Relaxed structures from a DFT study of these cases:
- rutile TiO2 with 1 Ga for Ti and 1 Cl for O in 8 formula units; lowest arrangement found, stress-free
- anatase TiO2 with 1 Ga for Ti and 1 Cl for O in 8 formula units; lowest arrangement found, stress-free
- α-PbO2-type TiO2 with 1 Ga for Ti and 1 Cl for O in 8 formula units; lowest arrangement found, stress-free

They can include metastable forms, forms that only their symmetry keeps from distorting, and reference structures, such as a clean host or a free molecule. Many lattices were held, and may come from another functional. Learned potentials proposed many of the starting structures, and made any amorphous part.

A crystal, started in the rutile structure (GaTi7O15Cl), loosely relaxed in PBEsol with the lattice free:
{"group": "Imm2", "cell": {"a": 6.401, "b": 11.941, "c": 6.813}, "sites": [["Cl", "2b", 0, 0.5, 0.2237], ["Ga", "2b", 0, 0.5, 0.5586], ["O", "2a", 0, 0, 0.2001], ["O", "2a", 0, 0, 0.8174], ["O", "2b", 0, 0.5, 0.832], ["O", "4d", 0, 0.24, 0.8103], ["O", "4d", 0, 0.2549, 0.1942], ["O", "8e", 0.1938, 0.1258, 0.4918], ["O", "8e", 0.1978, 0.3704, 0.5241], ["Ti", "2a", 0, 0, 0.4762], ["Ti", "4d", 0, 0.1198, 0.9961], ["Ti", "4d", 0, 0.253, 0.4685], ["Ti", "4d", 0, 0.3593, 0.9721]]}

A crystal, started in the rutile structure (GaTi7O15Cl), loosely relaxed in PBEsol with the lattice free:
{"group": "Imm2", "cell": {"a": 6.416, "b": 11.912, "c": 6.79}, "sites": [["Cl", "2b", 0, 0.5, 0.2162], ["Ga", "2b", 0, 0.5, 0.5489], ["O", "2a", 0, 0, 0.1878], ["O", "2a", 0, 0, 0.8043], ["O", "2b", 0, 0.5, 0.8227], ["O", "4d", 0, 0.2402, 0.8023], ["O", "4d", 0, 0.2531, 0.1869], ["O", "8e", 0.1937, 0.1248, 0.4884], ["O", "8e", 0.1972, 0.3698, 0.516], ["Ti", "2a", 0, 0, 0.5228], ["Ti", "4d", 0, 0.1201, 0.0094], ["Ti", "4d", 0, 0.2518, 0.467], ["Ti", "4d", 0, 0.359, 0.961]]}

A crystal, started in the rutile structure (1 Cl, 1 Ga, 15 O and 7 Ti atoms), loosely relaxed in PBEsol with the lattice free:
24
Lattice="4.5504 4.5483 0.0001 4.8288 -4.827 0.0109 -4.6968 0.1464 -5.9405" pbc="T T T"
Ti 0.13 -0.132 -5.916
Ti 4.516 0.023 -5.741
O -0.991 0.984 -4.64
Ti 2.5 -2.51 -4.503
O 0.925 -0.935 -4.527
Ti 2.065 2.471 -4.494
O 0.737 3.801 -4.538
O 3.72 0.822 -4.367
Ga -0.116 0.104 -3.171
O 1.608 -3.387 -3.011
O 3.378 -1.615 -3.011
O 1.314 1.479 -3.039
O 3.058 3.226 -3.04
Ti 4.64 -0.09 -2.866
Cl 1.012 -1.031 -1.551
O 3.699 0.845 -1.568
Ti 2.332 2.208 -1.564
O 3.954 -3.961 -1.502
Ti 2.687 -2.678 -1.502
O 5.579 -1.04 -1.52
O 6.162 -3.394 -0.044
O 3.345 -1.6 -0.031
O 7.933 -1.619 -0.044
O 6.146 1.195 -0.032

A crystal, started in the rutile structure (GaTi7O15Cl), loosely relaxed in PBEsol with the lattice free:
{"group": "Cm", "cell": {"a": 13.716, "b": 6.412, "c": 6.826, "beta": 119.8}, "sites": [["Cl", "2a", 0.4996, 0, 0.7772], ["Ga", "2a", 0.1222, 0, 0.615], ["O", "2a", 0.2418, 0, 0.9353], ["O", "2a", 0.2453, 0.5, 0.0469], ["O", "2a", 0.2555, 0, 0.5543], ["O", "2a", 0.2615, 0.5, 0.4485], ["O", "2a", 0.4984, 0.5, 0.6898], ["O", "2a", 0.4987, 0.5, 0.293], ["O", "2a", 0.4997, 0, 0.1659], ["O", "4b", 0.1261, 0.3071, 0.5993], ["O", "4b", 0.1272, 0.1948, 0.1354], ["O", "4b", 0.3731, 0.3059, 0.88], ["O", "4b", 0.3759, 0.1947, 0.3519], ["Ti", "2a", 0.0014, 0, 0.0231], ["Ti", "2a", 0.0045, 0.5, 0.4383], ["Ti", "2a", 0.1454, 0.5, 0.1615], ["Ti", "2a", 0.2494, 0.5, 0.7771], ["Ti", "2a", 0.2541, 0, 0.2771], ["Ti", "2a", 0.3551, 0, 0.8793], ["Ti", "2a", 0.3879, 0.5, 0.4014]]}

A crystal, started in the rutile structure (GaTi7O15Cl), relaxed in PBEsol with the lattice free:
{"group": "Cm", "cell": {"a": 13.68, "b": 6.411, "c": 6.884, "beta": 119.74}, "sites": [["Cl", "2a", 0.4998, 0.5, 0.282], ["Ga", "2a", 0.3628, 0.5, 0.38], ["O", "2a", 0.0007, 0.5, 0.1839], ["O", "2a", 0.0012, 0, 0.6758], ["O", "2a", 0.2387, 0.5, 0.4338], ["O", "2a", 0.2458, 0, 0.5534], ["O", "2a", 0.2483, 0.5, 0.0481], ["O", "2a", 0.2605, 0, 0.9496], ["O", "2a", 0.498, 0, 0.7998], ["O", "4b", 0.125, 0.3049, 0.6356], ["O", "4b", 0.1253, 0.1939, 0.1047], ["O", "4b", 0.3722, 0.1921, 0.3824], ["O", "4b", 0.3748, 0.3056, 0.8554], ["Ti", "2a", 0.1288, 0.5, 0.1453], ["Ti", "2a", 0.1445, 0, 0.6681], ["Ti", "2a", 0.2486, 0, 0.2829], ["Ti", "2a", 0.2494, 0.5, 0.7829], ["Ti", "2a", 0.3854, 0, 0.8939], ["Ti", "2a", 0.4972, 0, 0.5317], ["Ti", "2a", 0.4991, 0.5, 0.9355]]}

A crystal, started in the rutile structure (GaTi7O15Cl), relaxed in r2SCAN+rVV10 with the lattice free:
{"group": "Cm", "cell": {"a": 13.708, "b": 6.404, "c": 6.839, "beta": 119.54}, "sites": [["Cl", "2a", 0.4994, 0.5, 0.2824], ["Ga", "2a", 0.3624, 0.5, 0.3809], ["O", "2a", 0.0006, 0.5, 0.1867], ["O", "2a", 0.0008, 0, 0.6754], ["O", "2a", 0.2388, 0.5, 0.435], ["O", "2a", 0.246, 0, 0.5535], ["O", "2a", 0.249, 0.5, 0.0497], ["O", "2a", 0.2606, 0, 0.9521], ["O", "2a", 0.4983, 0, 0.8002], ["O", "4b", 0.1251, 0.3046, 0.6361], ["O", "4b", 0.1252, 0.1942, 0.1041], ["O", "4b", 0.3722, 0.1927, 0.3827], ["O", "4b", 0.3746, 0.3052, 0.8545], ["Ti", "2a", 0.1287, 0.5, 0.1447], ["Ti", "2a", 0.1448, 0, 0.6689], ["Ti", "2a", 0.249, 0, 0.2801], ["Ti", "2a", 0.2492, 0.5, 0.781], ["Ti", "2a", 0.3856, 0, 0.8939], ["Ti", "2a", 0.4969, 0, 0.528], ["Ti", "2a", 0.4989, 0.5, 0.9357]]}

A crystal, started in the rutile structure (GaTi7O15Cl), relaxed in LDA with the lattice free:
{"group": "Cm", "cell": {"a": 13.556, "b": 6.365, "c": 6.731, "beta": 119.39}, "sites": [["Cl", "2a", 0.0001, 0, 0.2833], ["Ga", "2a", 0.3614, 0.5, 0.3796], ["O", "2a", 0.0005, 0.5, 0.1915], ["O", "2a", 0.0008, 0, 0.6738], ["O", "2a", 0.2382, 0.5, 0.4395], ["O", "2a", 0.2467, 0, 0.5555], ["O", "2a", 0.2476, 0.5, 0.0487], ["O", "2a", 0.2615, 0, 0.9585], ["O", "2a", 0.4989, 0, 0.8019], ["O", "4b", 0.1247, 0.3041, 0.6354], ["O", "4b", 0.125, 0.1946, 0.1045], ["O", "4b", 0.3724, 0.1931, 0.3828], ["O", "4b", 0.3746, 0.305, 0.8554], ["Ti", "2a", 0.1283, 0.5, 0.1423], ["Ti", "2a", 0.1455, 0, 0.6712], ["Ti", "2a", 0.249, 0.5, 0.7749], ["Ti", "2a", 0.2492, 0, 0.2751], ["Ti", "2a", 0.3859, 0, 0.8923], ["Ti", "2a", 0.4974, 0, 0.5216], ["Ti", "2a", 0.4989, 0.5, 0.9371]]}

A crystal, started in the columbite structure (1 Cl, 1 Ga, 15 O and 7 Ti atoms), loosely relaxed in PBEsol with the lattice free:
24
Lattice="0.0596 -0.0467 4.9403 4.4515 5.4793 0.0029 -4.7805 5.7516 -0.1082" pbc="T T T"
Cl -1.289 7.869 0.233
O -1.345 2.218 0.34
O -1.148 4.943 0.435
O 3.417 4.942 0.374
Ti -0.2 1.011 1.104
Ti -2.508 3.863 1.243
Ga 2.152 3.777 1.259
Ti 0.038 6.277 1.379
O 1.146 2.124 1.967
O -3.671 5.048 2.011
O 1.084 7.718 2.054
O 0.96 4.918 2.163
O 3.368 6.227 2.802
O -1.247 6.322 2.764
O -1.534 9.174 2.769
O -1.327 3.518 2.858
Ti -2.627 7.438 3.314
Ti 2.187 7.359 3.639
Ti -0.229 10.166 3.635
Ti -0.047 4.504 3.83
O -3.75 6.404 4.366
O 1.173 3.389 4.521
O 0.949 6.188 4.543
O 1.08 9.113 4.504

A crystal, started in the columbite structure (1 Cl, 1 Ga, 15 O and 7 Ti atoms), loosely relaxed in PBEsol with the lattice free:
24
Lattice="-0.0187 -0.0189 4.9233 4.4091 5.4737 -0.0384 -4.8717 5.8563 -0.0031" pbc="T T T"
O -1.302 2.162 0.308
O -1.199 4.979 0.34
O -1.633 7.949 0.321
O 3.392 4.83 0.397
Ga -0.248 6.798 0.87
Ti -0.178 1.032 1.163
Ti -2.561 3.937 1.281
Ti 2.166 3.762 1.391
O 1.021 7.748 1.941
O 1.137 2.092 2.077
O -3.803 5.006 2.106
O 0.935 4.811 2.165
O -1.404 3.495 2.847
O 3.29 6.165 2.76
Cl -1.452 6.316 2.755
O -1.665 9.235 2.908
Ti 2.091 7.317 3.5
Ti -0.134 4.526 3.752
Ti -0.302 10.292 3.754
Ti -2.847 7.889 3.85
O 0.83 6.246 4.378
O -3.911 6.463 4.514
O 0.854 9.104 4.522
O 1.072 3.422 4.637

A crystal, started in the columbite structure (1 Cl, 1 Ga, 15 O and 7 Ti atoms), loosely relaxed in PBEsol with the lattice free:
24
Lattice="-0.041 0.0461 4.9365 4.4341 5.4734 0.0135 -4.832 5.8025 0.0891" pbc="T T T"
O -1.327 2.165 0.39
O 3.432 4.846 0.395
O -1.536 7.835 0.363
O -1.297 5.063 0.596
Ti 2.292 3.428 0.999
Ti -0.131 0.981 1.119
Ti -0.265 6.765 1.195
Ti -2.598 3.99 1.401
O 1.2 2.07 1.996
O 0.95 7.806 2.138
Cl 1.036 5.008 2.215
O -3.778 5.142 2.184
O 3.382 6.28 2.867
O -1.335 6.378 2.896
O -1.513 3.555 2.984
O -1.583 9.156 2.953
Ti -2.561 7.496 3.588
Ti 2.165 7.39 3.684
Ti -0.346 10.299 3.82
Ga -0.358 4.691 3.998
O 1.051 3.512 4.628
O 0.731 6.412 4.644
O -3.838 6.509 4.596
O 0.825 9.21 4.701

A crystal, started in the columbite structure (1 Cl, 1 Ga, 15 O and 7 Ti atoms), relaxed in PBEsol with the lattice free:
24
Lattice="-0.0323 0.0067 4.9401 4.7909 5.7589 -0.0224 -4.4351 5.4642 0.0373" pbc="T T T"
Cl 3.53 5.129 0.327
O -1.174 2.16 0.397
O -0.897 4.932 0.383
O -1.044 7.661 0.508
Ti -2.049 3.76 1.138
Ti 0.119 1.124 1.305
Ti 0.288 6.584 1.333
Ga 2.222 3.591 1.359
O -3.374 4.868 1.984
O 1.136 4.992 2.118
O 1.481 7.795 2.097
O 1.28 2.18 2.21
O -1.141 3.467 2.813
O 3.816 6.426 2.828
O -0.869 6.27 2.919
O -0.95 9.014 2.911
Ti 0.341 10.138 3.401
Ti 0.074 4.591 3.658
Ti 2.431 7.493 3.719
Ti -2.103 7.29 3.907
O 1.276 3.483 4.548
O 1.56 9.16 4.465
O -3.364 6.205 4.642
O 1.199 6.425 4.57

A crystal, started in the columbite structure (1 Cl, 1 Ga, 15 O and 7 Ti atoms), loosely relaxed in r2SCAN+rVV10 with the lattice free:
24
Lattice="-0.0326 0.0034 4.9445 4.7721 5.7409 -0.0268 -4.4436 5.4686 0.0339" pbc="T T T"
Cl 3.509 5.109 0.329
O -1.174 2.165 0.393
O -0.907 4.931 0.386
O -1.062 7.659 0.505
Ti -2.059 3.757 1.144
Ti 0.118 1.124 1.297
Ti 0.264 6.571 1.321
Ga 2.211 3.583 1.363
O -3.379 4.874 1.991
O 1.13 4.982 2.122
O 1.459 7.786 2.085
O 1.271 2.178 2.207
O -1.15 3.458 2.819
O 3.791 6.411 2.823
O -0.892 6.257 2.912
O -0.971 9.001 2.908
Ti 0.322 10.128 3.403
Ti 0.075 4.586 3.665
Ti 2.416 7.479 3.706
Ti -2.111 7.289 3.899
O 1.531 9.138 4.466
O 1.261 3.467 4.561
O -3.373 6.197 4.635
O 1.177 6.403 4.56

A crystal, started in the columbite structure (1 Cl, 1 Ga, 15 O and 7 Ti atoms), loosely relaxed in LDA with the lattice free:
24
Lattice="-0.0315 0.0026 4.9019 4.7034 5.6398 -0.0267 -4.4341 5.4176 0.0318" pbc="T T T"
Cl 3.439 5.036 0.314
O -1.178 2.141 0.376
O -0.922 4.876 0.395
O -1.094 7.564 0.506
Ti -2.079 3.696 1.151
Ti 0.113 1.108 1.261
Ti 0.225 6.467 1.293
Ga 2.183 3.526 1.369
O -3.381 4.831 1.957
O 1.422 7.69 2.047
O 1.096 4.912 2.108
O 1.249 2.135 2.205
O -1.17 3.41 2.811
O 3.723 6.308 2.785
O -0.912 6.182 2.882
O -1.011 8.879 2.907
Ti 0.291 10.008 3.389
Ti 2.383 7.374 3.649
Ti 0.066 4.539 3.659
Ti -2.113 7.203 3.858
O 1.473 9.008 4.431
O 1.23 3.408 4.532
O 1.126 6.296 4.51
O -3.399 6.104 4.568
